Relaxed structures: Ir3Cr on amorphous SiO2

The learned potential PET-MAD made the oxide and the electrode by melting and quenching. DFT then relaxed the atoms toward forces of 0.1 eV/Å.

A periodic stack of oxide and electrode (Cr22Ir67O68Si34), relaxed in r2SCAN:
191
Lattice="10.5 0 0 0 10.5 0 0 0 26.3161" pbc="T T T"
O 3.621 2.504 0.017
O 3.417 8.064 0.047
Si 5 1.678 0.051
O 4.57 0.115 0.197
Si 1.833 7.709 0.244
O 1.402 6.143 0.321
O 5.993 8.437 0.305
O 7.914 3.764 0.52
O 8.459 9.492 0.602
Si 4.532 9.065 0.66
Si 2.384 2.986 0.909
O 6.04 2.034 1.239
Si 7.346 8.484 1.182
O 8.034 6.991 1.28
O 1.351 8.624 1.487
O 1.767 1.758 1.747
Si 7.46 2.688 1.695
O 2.965 4.086 1.941
O 8.576 1.517 1.962
O 4.32 9.047 2.271
O 6.895 8.851 2.696
Si 8.353 6.469 2.752
O 10.109 9.857 2.907
O 9.354 5.149 3.038
Si 1.122 9.213 2.991
Si 9.335 0.768 3.216
O 7.186 3.374 3.155
Si 1.56 1.566 3.347
Si 5.453 9.25 3.395
Si 3.24 4.004 3.53
O 1.99 10.496 3.552
O 0.005 1.764 3.741
O 7.037 6.268 3.681
O 9.368 7.396 3.702
O 5.692 0.292 3.816
O 4.733 3.573 3.875
O 1.599 7.939 3.914
O 2.974 5.526 4.024
O 2.336 2.77 4.117
O 8.294 0.537 4.415
Si 9.818 5.973 4.394
Si 6.208 3.413 4.466
O 5.039 8.443 4.724
Si 2.101 6.657 4.766
Si 6.79 0.604 4.984
O 0.709 5.807 5.142
Si 7.173 6.023 5.305
O 6.448 2.119 5.412
O 6.426 4.628 5.521
O 8.79 5.727 5.647
O 6.654 9.963 6.125
O 2.731 7.023 6.174
O 6.737 7.271 6.175
Si 5.71 8.578 6.254
Cr 10.298 5.926 7.318
Ir 0.017 8.735 7.387
Ir 0.142 0.956 7.704
Cr 1.866 7.298 7.738
Ir 10.107 3.396 8.037
Ir 4.494 8.656 8.208
Ir 1.855 4.612 8.322
Ir 2.156 9.792 8.264
Ir 4.293 0.788 8.662
Cr 2.072 1.857 8.794
Ir 4.157 6.038 8.763
Ir 8.562 5.375 8.928
Cr 9.024 7.783 8.92
Ir 6.364 2.247 9.007
Cr 6.569 9.848 9.005
Ir 8.907 10.191 9.074
Ir 4.001 3.397 9.153
Ir 6.596 7.286 9.349
Ir 0.448 6.367 9.639
Ir 6.236 4.709 9.713
Ir 2.692 7.822 10.078
Cr 0.497 3.799 10.194
Ir 0.209 1.211 10.341
Ir 8.628 3.102 10.293
Ir 0.357 8.963 10.35
Cr 2.727 5.21 10.594
Ir 2.654 0.018 10.683
Ir 7.453 0.874 10.846
Ir 4.945 9.001 10.793
Cr 5.002 1.358 10.915
Cr 7.413 8.902 11.02
Cr 4.717 6.411 11.112
Ir 2.388 2.652 11.178
Ir 8.702 6.76 11.152
Ir 4.699 3.881 11.733
Ir 0.629 5.371 12.093
Ir 6.734 5.499 12.237
Ir 9.468 1.7 12.492
Cr 9.02 4.311 12.515
Cr 0.8 10.292 12.456
Ir 7.008 2.861 12.611
Ir 2.754 7.014 12.673
Ir 0.029 7.854 12.724
Ir 6.063 10.371 12.735
Cr 2.683 4.398 12.981
Ir 3.47 9.692 13.037
Ir 8.647 9.706 13.039
Ir 5.48 7.789 13.131
Ir 4.012 1.782 13.253
Ir 1.324 2.364 13.566
Cr 8.117 7.208 13.554
Ir 4.757 5.163 14.094
Ir 10.013 5.841 14.441
Ir 7.59 1.141 14.509
Ir 9.474 3.112 14.637
Ir 1.607 8.699 14.604
Ir 10.31 0.453 14.707
Ir 7.505 4.895 14.673
Cr 5.788 2.827 14.794
Cr 2.363 0.615 14.865
Ir 2.212 5.958 14.977
Ir 4.929 0.132 15.071
Cr 9.63 8.377 15.099
Ir 7.205 9.002 15.065
Ir 3.198 3.363 15.276
Cr 3.998 8.293 15.31
Ir 5.879 6.872 15.67
Cr 0.875 3.853 15.839
Cr 8.412 6.687 16.352
Ir 5.304 4.44 16.557
Ir 7.231 2.101 16.787
Cr 0.381 5.97 16.759
Ir 8.691 10.226 16.838
Ir 4.679 1.927 16.921
Ir 0.923 10.28 16.889
Ir 9.943 1.971 17.037
Ir 2.27 7.725 17.045
Ir 8.601 4.193 17.111
Ir 3.461 10.071 17.102
Ir 2.061 2.08 17.239
Ir 2.792 5.043 17.349
Ir 6.061 10.151 17.298
Cr 4.815 7.957 17.442
Ir 10.161 8.206 17.611
Ir 6.691 5.89 17.975
Ir 7.587 8.265 18.105
Ir 0.517 4.051 18.206
Ir 9.13 6.085 18.676
Ir 1.2 6.446 19.007
O 4.245 4.851 20.34
O 2.865 10.011 20.282
O 2.946 2.347 20.399
O 7.477 0.665 20.471
O 4.503 7.634 20.472
O 9.576 9.404 20.746
O 5.444 2.563 20.873
Si 4.042 3.379 21.046
Si 4.092 9.155 20.964
O 5.203 10.348 20.983
Si 2.533 0.93 21.073
O 0.928 0.917 21.247
Si 6.132 1.163 21.253
Si 4.473 6.182 21.286
Si 8.214 10.059 21.409
Si 10.481 10.262 21.835
O 7.136 9.058 22.114
O 5.79 5.799 22.219
O 3.185 6.203 22.298
O 9.134 0.373 22.54
O 3.317 0.906 22.525
O 3.629 8.86 22.496
O 3.537 3.678 22.579
O 6.687 1.392 22.769
O 0.785 9.336 22.874
Si 3.185 5.03 23.438
Si 3.726 10.14 23.485
Si 6.532 8.952 23.64
Si 5.863 5.969 23.875
O 5.841 7.565 23.987
O 5.297 10.022 23.969
Si 7.091 1.922 24.236
O 8.047 3.226 24.193
O 1.777 5.028 24.232
O 4.464 5.322 24.425
O 7.908 9.04 24.486
Si 1.042 9.524 24.459
O 2.544 10.164 24.611
O 7.121 5.463 24.781
O 5.675 2.157 24.978
O 10.289 10.309 25.137
O 7.904 0.956 25.246
O 1.08 8.099 25.182
Si 8.231 4.379 25.329
O 9.753 5 25.318
Si 8.704 10.086 25.426
Si 0.871 4.983 25.598
O 1.203 3.577 26.312

A periodic stack of oxide and electrode (Cr22Ir67O68Si34), relaxed in r2SCAN:
191
Lattice="10.5 0 0 0 10.5 0 0 0 27.2271" pbc="T T T"
O 3.727 0.264 0.039
O 2.766 3.896 0.568
O 5.376 8.806 0.823
Si 6.785 8.049 1.01
O 10.14 7.869 1.114
Si 0.618 6.593 1.302
Si 4.344 9.961 1.277
O 7.916 9.141 1.361
O 10.291 5.211 1.562
O 1.729 1.673 1.833
O 3.083 9.166 1.912
O 10.106 10.45 1.907
Si 2.552 3.093 1.982
Si 9.385 9.002 2.022
O 5.106 0.565 2.172
O 6.634 6.918 2.195
O 1.562 7.06 2.548
Si 0.337 1.232 2.588
O 9.955 2.631 2.592
O 3.954 2.825 2.708
Si 0.03 4.155 2.78
O 1.639 4.018 2.95
O 4.091 6.886 2.917
Si 2.85 7.943 2.947
Si 4.784 1.596 3.372
Si 5.581 7.275 3.378
O 9.184 8.481 3.548
O 5.72 8.911 3.649
O 6.132 2.245 4
O 9.922 4.932 4.019
O 0.632 0.727 4.098
O 3.877 0.766 4.447
O 2.77 8.685 4.383
O 7.485 4.535 4.875
O 5.845 6.976 4.984
Si 6.74 3.11 5.249
Si 8.938 5.167 5.249
Si 8.973 8.374 5.162
Si 3.364 9.945 5.247
Si 5.973 8.632 5.266
Si 0.505 0.23 5.642
O 9 6.773 5.573
O 7.508 8.956 5.653
O 10.116 9.354 5.785
O 7.903 2.205 5.936
O 4.723 9.364 6.021
O 2.054 10.401 6.121
O 5.472 3.458 6.19
O 9.598 4.174 6.419
O 10.345 1.466 6.456
Si 9.156 2.499 6.97
Ir 4.977 5.263 7.657
Cr 4.848 2.834 7.829
Ir 2.518 2.661 8.113
Cr 10.407 4.755 8.116
Ir 2.331 5.348 8.062
Ir 2.384 8.297 8.51
Ir 8.792 2.824 9.201
Ir 6.47 3.969 9.347
Cr 6.497 6.757 9.345
Cr 6.713 1.356 9.433
Ir 8.646 5.451 9.509
Ir 4.061 6.635 9.533
Ir 6.738 9.39 9.454
Cr 3.901 4.09 9.597
Ir 8.961 8.129 9.643
Ir 9.141 0.276 9.74
Ir 4.138 1.377 9.697
Ir 0.632 6.551 9.669
Cr 4.122 9.371 9.675
Ir 1.398 0.841 9.804
Cr 0.693 9.145 9.878
Ir 1.265 3.948 9.968
Ir 10.265 2.247 11.215
Ir 5.481 5.393 11.341
Ir 2.562 7.988 11.3
Ir 5.416 8.011 11.282
Ir 5.577 2.734 11.447
Ir 5.586 0.104 11.458
Cr 7.809 1.535 11.601
Cr 7.665 4.15 11.585
Ir 2.838 5.276 11.64
Ir 2.944 2.679 11.72
Ir 7.837 6.677 11.681
Ir 8.065 9.486 11.723
Ir 2.93 0.064 11.767
Ir 10.036 4.972 11.759
Ir 10.308 7.847 11.83
Cr 9.52 0.682 13.123
Ir 4.202 6.748 13.319
Cr 9.498 2.988 13.418
Ir 1.374 4.03 13.413
Cr 4.38 4.021 13.399
Cr 4.081 9.212 13.437
Ir 1.268 1.402 13.455
Ir 1.483 6.626 13.488
Ir 1.277 9.286 13.503
Ir 4.578 1.321 13.605
Ir 6.56 5.502 13.739
Ir 6.45 8.182 13.702
Ir 7.073 0.261 13.841
Ir 6.787 2.878 13.783
Ir 9.498 6.416 13.89
Ir 9.089 8.942 14.026
Ir 8.471 4.429 15.138
Ir 2.82 0.082 15.164
Ir 3.067 2.704 15.202
Ir 3.009 5.298 15.22
Ir 2.812 7.955 15.259
Cr 0.064 10.451 15.449
Ir 0.419 2.816 15.496
Cr 0.538 5.413 15.546
Ir 8.541 1.769 15.577
Ir 5.337 9.738 15.611
Ir 7.785 7.081 15.7
Ir 5.363 3.982 15.757
Ir 5.203 6.752 15.771
Cr 6.039 1.551 16.16
Ir 10.267 7.852 16.182
Ir 8.093 9.759 16.257
Ir 1.675 1.368 17.298
Cr 7.923 3.712 17.29
Cr 3.85 2.711 17.438
Ir 1.763 4.014 17.357
Ir 1.713 9.261 17.353
Ir 9.479 5.667 17.502
Ir 1.659 6.592 17.465
Ir 4.002 0.246 17.611
Ir 3.982 8.02 17.62
Ir 4.076 5.333 17.677
Ir 6.744 5.838 17.696
Ir 10.056 0.08 17.946
Ir 9.913 2.774 17.87
Cr 7.641 1.195 17.995
Cr 8.379 7.931 17.996
Ir 6.142 9.186 18.084
Ir 5.915 3.211 18.368
Cr 10.354 8.291 18.745
Cr 5.777 0.886 19.064
Ir 8.114 9.865 19.479
O 0.149 3.116 19.972
O 2.587 2.179 20.778
O 5.108 0.996 20.971
Si 0.995 2.113 21.014
O 6.167 5.703 20.961
O 0.186 8.288 21.028
O 0.468 0.595 21.102
Si 10.241 4.15 21.229
O 8.639 4.255 21.255
Si 4.012 2.19 21.494
O 0.352 5.643 21.467
O 4.723 3.596 21.587
Si 7.615 5.435 21.702
O 8.507 6.784 21.756
Si 10.109 7.003 21.927
Si 0.328 9.717 21.918
O 0.542 3.125 22.242
Si 5.385 4.927 22.201
Si 5.021 0.247 22.47
O 4.287 9.312 22.524
O 1.652 9.552 22.829
O 9.45 9.714 22.797
O 3.939 1.417 22.938
O 6.82 4.811 23.029
O 4.246 5.586 23.1
O 6.391 0.325 23.302
O 10.302 7.436 23.503
Si 3.016 9.084 23.553
O 2.912 7.554 24.038
Si 9.329 8.652 24.056
O 7.905 7.937 24.337
O 0.063 1.61 24.369
Si 3.965 6.398 24.473
O 3.346 9.971 24.844
Si 6.512 0.476 24.936
O 5.366 7.096 24.91
O 7.986 1.066 25.3
O 9.754 9.616 25.309
Si 9.589 0.756 25.415
O 5.215 1.328 25.425
Si 6.661 7.934 25.391
O 2.506 1.817 25.592
Si 0.954 2.268 25.624
O 3.316 5.395 25.576
O 6.315 9.506 25.567
Si 3.705 0.752 25.756
O 1.057 3.885 25.832
Si 2.161 4.844 26.604
O 10.413 1.463 26.676
O 7.127 7.338 26.82
O 1.497 6.209 27.207

A periodic stack of oxide and electrode (Cr22Ir67O68Si34), relaxed in r2SCAN:
191
Lattice="10.5 0 0 0 10.5 0 0 0 27.423" pbc="T T T"
O 0.007 1.639 0.247
Si 2.271 4.892 0.248
Si 0.737 9.078 0.45
O 0.718 5.025 0.724
Si 10.061 6.163 0.685
O 0.214 7.623 0.847
O 3.114 4.012 1.349
O 5.747 7.863 1.325
Si 3.207 2.371 1.426
O 0.627 10.075 1.722
Si 0.419 1.189 1.757
O 9.009 6.054 1.898
O 1.827 1.885 2.141
O 4.439 1.699 2.234
O 6.348 10.257 2.449
Si 6.22 8.623 2.666
O 9.75 1.586 2.815
Si 5.548 0.989 3.188
O 7.662 7.994 3.177
Si 8.73 6.747 3.326
O 4.923 8.364 3.642
O 6.417 2.238 3.777
O 10.215 6.979 4.045
O 2.553 10.03 4.129
O 8.019 5.609 4.225
Si 9.685 1.917 4.406
O 4.964 0.225 4.512
Si 4.031 9.382 4.539
O 9.782 3.54 4.592
O 0.478 1.159 4.994
O 4.078 4.228 5.08
Si 1.963 0.609 5.218
O 8.318 1.458 5.205
O 3.014 1.82 5.316
Si 6.955 2.402 5.319
Si 8.791 4.646 5.265
Si 0.484 6.553 5.453
O 1.799 5.555 5.571
O 7.569 3.799 5.92
O 3.671 8.614 5.911
Si 4.079 2.827 5.95
O 1.024 7.949 6.043
O 5.578 2.247 6.216
Si 3.212 5.051 6.221
O 9.747 5.661 6.168
O 1.919 10.343 6.665
Si 2.285 8.709 6.833
O 4.087 6.079 7.071
O 3.234 3.605 7.179
Ir 8.267 6.985 7.874
Ir 8.963 2.478 8.652
Ir 9.255 10.237 8.741
Cr 4.035 6.481 8.829
Ir 2.86 0.312 8.931
Cr 0.671 1.576 8.989
Ir 2.454 8.158 9.025
Ir 10.335 7.848 9.064
Ir 2.906 3.097 9.344
Ir 9.618 5.335 9.306
Ir 7.211 8.447 9.528
Cr 5.053 9.56 9.549
Ir 6.948 0.751 9.675
Ir 1.69 5.756 9.673
Ir 6.848 5.741 9.751
Ir 5.914 3.154 9.884
Cr 0.404 3.421 10.168
Cr 0.728 10.005 10.231
Cr 4.566 1.122 10.546
Cr 4.363 4.997 10.531
Ir 9.362 1.28 10.847
Ir 8.351 3.697 10.856
Ir 5.219 7.433 10.875
Ir 2.123 1.413 11.197
Cr 0.939 7.745 11.231
Ir 9.038 9.146 11.189
Ir 3.083 9.395 11.156
Cr 2.961 6.806 11.629
Ir 2.283 4.303 11.734
Ir 6.314 9.819 11.746
Cr 6.693 1.984 11.928
Ir 10.234 5.399 11.881
Ir 7.942 6.754 11.913
Ir 6.281 4.557 12.117
Ir 0.301 2.729 12.579
Ir 4.22 2.794 12.672
Ir 0.395 10.429 12.699
Ir 4.145 0.249 13.014
Ir 8.268 0.466 13.15
Ir 10.02 7.847 13.181
Ir 4.127 5.478 13.376
Ir 4.822 8.184 13.441
Ir 8.312 3.204 13.507
Ir 2.215 8.568 13.557
Ir 1.512 6.063 13.722
Cr 2.083 1.442 13.831
Ir 7.5 8.539 13.831
Cr 8.979 5.737 14.054
Ir 6.546 6.128 14.205
Cr 2.48 3.759 14.251
Cr 6.064 10.44 14.479
Ir 5.806 3.6 14.638
Ir 0.042 4.073 14.778
Ir 10.17 1.463 14.859
Ir 4.087 1.766 15.195
Cr 1.169 10.052 15.176
Cr 3.745 9.67 15.386
Ir 7.551 1.682 15.524
Ir 3.576 7.133 15.546
Ir 8.983 9.772 15.603
Cr 7.853 4.379 15.69
Ir 0.301 7.498 15.666
Cr 5.832 8.155 15.788
Ir 8.153 7.143 16.007
Ir 1.885 5.245 16.238
Ir 1.682 2.611 16.329
Ir 5.729 5.513 16.565
Cr 3.982 3.711 16.68
Ir 9.811 5.377 16.886
Ir 5.704 0.389 16.953
Ir 9.631 2.801 17.048
Ir 3 0.607 17.24
Cr 6.134 2.916 17.195
Ir 1.991 8.792 17.225
Ir 0.398 0.508 17.258
Cr 4.425 8.757 17.505
Ir 7.228 8.934 17.671
Ir 8.356 0.658 17.942
Ir 9.859 8.7 17.866
Ir 3.129 6.543 18.119
Ir 7.911 4.191 18.223
Cr 0.733 6.792 18.244
Ir 2.37 3.931 18.514
Ir 5.777 7.058 18.554
Ir 4.409 2.084 18.676
Ir 8.358 6.732 18.666
Ir 4.782 4.665 18.881
Ir 0.061 4.725 19.15
Si 8.869 0.682 20.228
Ir 6.836 5.311 20.163
O 5.175 1.905 20.469
O 9.682 2.11 20.609
O 9.885 9.994 20.878
O 7.54 0.75 21.194
O 10.271 7.258 21.229
O 0.252 4.495 21.374
Si 5.974 1.01 21.52
O 5.223 10.055 21.686
Si 10.006 3.038 21.848
Si 10.023 8.755 21.906
Si 0.273 5.995 22.13
O 8.583 8.667 22.622
O 8.717 3.535 22.731
O 1.731 6.391 22.713
O 3.457 8.379 22.838
O 0.501 2.268 22.871
O 5.896 1.735 23.002
O 0.798 8.839 22.964
Si 4.778 9.284 23.034
O 9.756 5.822 23.375
Si 2.041 7.849 23.405
O 6.043 8.347 23.492
Si 7.597 8.653 23.874
Si 9.07 4.496 24.008
O 4.419 10.423 24.153
Si 5.121 1.386 24.372
Si 0.337 2.279 24.483
O 7.648 10.101 24.588
O 4.12 2.581 24.8
O 10.199 3.724 24.889
O 7.803 4.955 24.887
O 8.158 7.572 24.921
O 2.163 7.641 25.021
O 9.831 1.165 25.051
O 1.717 1.9 25.178
O 6.019 1.239 25.716
Si 7.929 6.279 25.833
Si 2.946 2.626 25.901
Si 7.077 0.078 26.026
O 2.47 4.128 26.255
O 4.461 7.971 26.315
Si 2.89 7.716 26.474
Si 9.739 0.694 26.587
O 9.239 6.033 26.736
O 6.61 6.541 26.712
O 10.316 9.686 26.69
O 6.58 9.27 26.799
O 8.188 0.727 26.989
Si 5.835 7.899 27.143
O 3.302 1.87 27.299
O 2.251 8.936 27.331
O 2.785 6.387 27.395

A periodic stack of oxide and electrode (Cr22Ir67O68Si34), relaxed in r2SCAN:
191
Lattice="10.5 0 0 0 10.5 0 0 0 26.6194" pbc="T T T"
Si 7.644 4.212 0.202
O 6.371 5.203 0.18
Si 4.837 5.62 0.473
O 2.94 2.313 0.746
O 0.357 2.985 0.704
O 9.004 4.94 0.682
O 8.855 9.649 0.958
O 7.434 2.963 1.214
O 1.013 5.503 1.248
O 4.721 7.042 1.239
Si 3.682 8.278 1.238
Si 10.348 4.378 1.377
O 4.2 4.521 1.456
O 2.256 7.786 1.821
Si 3.819 3.024 1.889
O 5.152 2.127 2.028
O 10.098 7.583 1.959
O 4.281 9.476 2.127
Si 1.016 6.831 2.191
Si 9.395 8.984 2.336
Si 6.646 2.486 2.548
O 10.075 4.194 2.969
O 2.886 3.152 3.2
O 0.038 9.789 3.152
O 7.491 1.312 3.321
O 8.083 8.9 3.271
O 6.438 3.667 3.653
O 1.017 6.287 3.731
O 7.34 6.383 3.659
Si 4.546 9.621 3.7
O 0.722 1.644 3.822
O 4.986 0.619 4.127
Si 7.133 7.946 4.139
O 5.633 8.513 4.157
Si 1.875 2.659 4.349
Si 0.168 4.999 4.262
Si 0.201 0.239 4.452
O 3.131 9.491 4.475
Si 7.912 1.146 4.916
O 1.175 3.968 5.03
O 9.265 0.366 5.137
O 9.424 5.453 5.189
Si 7.911 6.013 5.182
Si 6.63 3.515 5.264
O 2.725 1.748 5.366
O 7.997 2.662 5.49
Si 2.749 0.119 5.609
Si 5.284 0.978 5.705
O 7.723 7.583 5.654
O 1.161 10.267 5.694
O 6.793 0.388 5.838
O 5.386 2.615 5.847
O 6.867 4.98 5.881
O 4.131 0.162 6.53
Ir 1.858 5.114 7.818
Ir 0.273 7.429 8.237
Ir 2.885 7.371 8.425
Ir 4.121 3.231 8.507
Ir 5.507 7.418 8.54
Ir 6.783 2.527 8.933
Ir 9.606 5.118 8.894
Ir 8.036 7.17 8.852
Ir 6.282 4.988 8.971
Ir 6.751 9.658 9.202
Ir 2.734 1.092 9.401
Cr 3.842 5.381 9.431
Ir 1.531 9.311 9.456
Ir 1.384 3.347 9.609
Ir 9.455 9.251 9.61
Ir 4.24 9.379 9.6
Cr 5.133 1.196 9.764
Cr 1.301 5.959 9.919
Ir 8.47 1.033 10.023
Cr 9.472 3.216 10.144
Ir 0.471 0.983 10.675
Cr 7.513 5.705 10.812
Cr 5.371 6.986 10.799
Ir 3.768 2.928 11.009
Ir 9.765 6.763 11.005
Ir 2.799 7.838 11.144
Ir 7.528 8.234 11.236
Ir 7.398 3.055 11.467
Cr 2.881 5.341 11.508
Ir 6.516 0.336 11.607
Ir 5.403 4.771 11.628
Cr 0.515 8.875 11.59
Ir 3.591 0.283 11.844
Ir 0.448 4.504 11.767
Cr 5.09 8.796 12.122
Cr 1.816 2.484 12.251
Ir 9.172 10.206 12.334
Ir 9.739 2.3 12.682
Ir 8.702 5.06 12.947
Cr 5.032 1.901 12.964
Ir 1.02 6.861 12.961
Ir 3.989 6.731 13.216
Ir 6.608 6.699 13.198
Ir 1.096 0.331 13.255
Cr 9.044 7.569 13.319
Ir 3.787 4.066 13.536
Cr 2.559 8.847 13.486
Ir 7.137 9.292 13.664
Ir 7.386 1.512 13.786
Ir 6.518 3.964 13.911
Ir 1.058 3.722 14.17
Ir 4.647 10.289 14.259
Ir 2.916 1.88 14.522
Cr 9.322 0.391 14.727
Ir 9.019 3.333 14.977
Ir 2.303 5.755 15.103
Ir 10.081 5.866 15.082
Cr 7.663 5.784 15.302
Ir 0.938 8.077 15.269
Ir 5.01 5.507 15.394
Cr 0.599 1.704 15.535
Ir 5.356 2.1 15.461
Ir 3.652 7.944 15.564
Ir 8.783 8.492 15.578
Ir 6.213 7.965 15.722
Ir 2.307 10.206 15.679
Cr 6.896 10.42 15.892
Ir 1.95 3.627 16.594
Ir 7.073 3.726 16.786
Ir 10.448 10.075 16.763
Ir 4.661 10.231 16.848
Ir 8.831 1.685 17.057
Cr 10.134 3.712 17.196
Cr 3.515 1.911 17.289
Ir 8.862 5.702 17.434
Ir 0.994 5.919 17.42
Cr 4.663 3.746 17.537
Ir 3.568 6.036 17.492
Ir 6.339 6.125 17.526
Ir 2.021 8.362 17.75
Ir 6.391 1.433 17.854
Cr 4.843 8.031 17.945
Ir 7.267 8.616 17.948
Ir 1.035 1.526 18.017
Ir 9.896 7.925 18.012
Ir 8.843 10.328 18.755
Ir 2.978 10.469 18.888
Ir 5.476 10.043 19.237
Cr 0.731 9.693 19.26
O 4.976 3.988 19.595
O 7.559 3.378 20.618
O 10.387 3.431 20.674
Si 3.77 3.624 20.731
O 2.695 2.351 20.774
Si 6.167 4.204 20.816
O 2.485 4.67 20.841
O 9.091 1.237 21.235
Si 1.447 3.417 21.196
O 6.542 5.734 21.226
O 0.19 9.355 21.185
Si 8.96 2.867 21.295
O 8.799 7.141 21.435
O 4.992 3.65 21.862
Si 9.906 0.127 22.049
Si 9.796 8.211 22.09
Si 7.477 6.588 22.243
O 1.258 3.231 22.791
O 8.982 9.487 22.766
O 8.785 3.202 22.861
O 6.823 7.899 22.934
O 0.413 0.781 23.11
O 0.199 7.474 23.197
O 7.94 5.623 23.452
O 2.329 5.39 23.556
Si 1.269 4.264 24.011
Si 8.723 4.328 24.013
O 3.449 7.657 24.012
O 5.148 9.686 24.113
O 10.254 4.744 24.337
Si 6.487 8.711 24.296
O 1.288 9.355 24.631
Si 0.637 0.325 24.66
Si 2.86 6.338 24.732
Si 0.547 7.918 24.736
Si 4.324 8.582 24.998
O 7.553 9.508 25.169
O 7.944 3.732 25.292
O 5.7 7.712 25.328
O 9.716 0.293 25.409
O 1.911 3.748 25.383
O 1.564 1.269 25.523
O 1.496 6.856 25.475
O 9.697 8.121 25.59
O 3.913 5.683 25.752
Si 8.931 9.505 25.979
Si 1.666 2.576 26.449
O 3.534 8.905 26.361
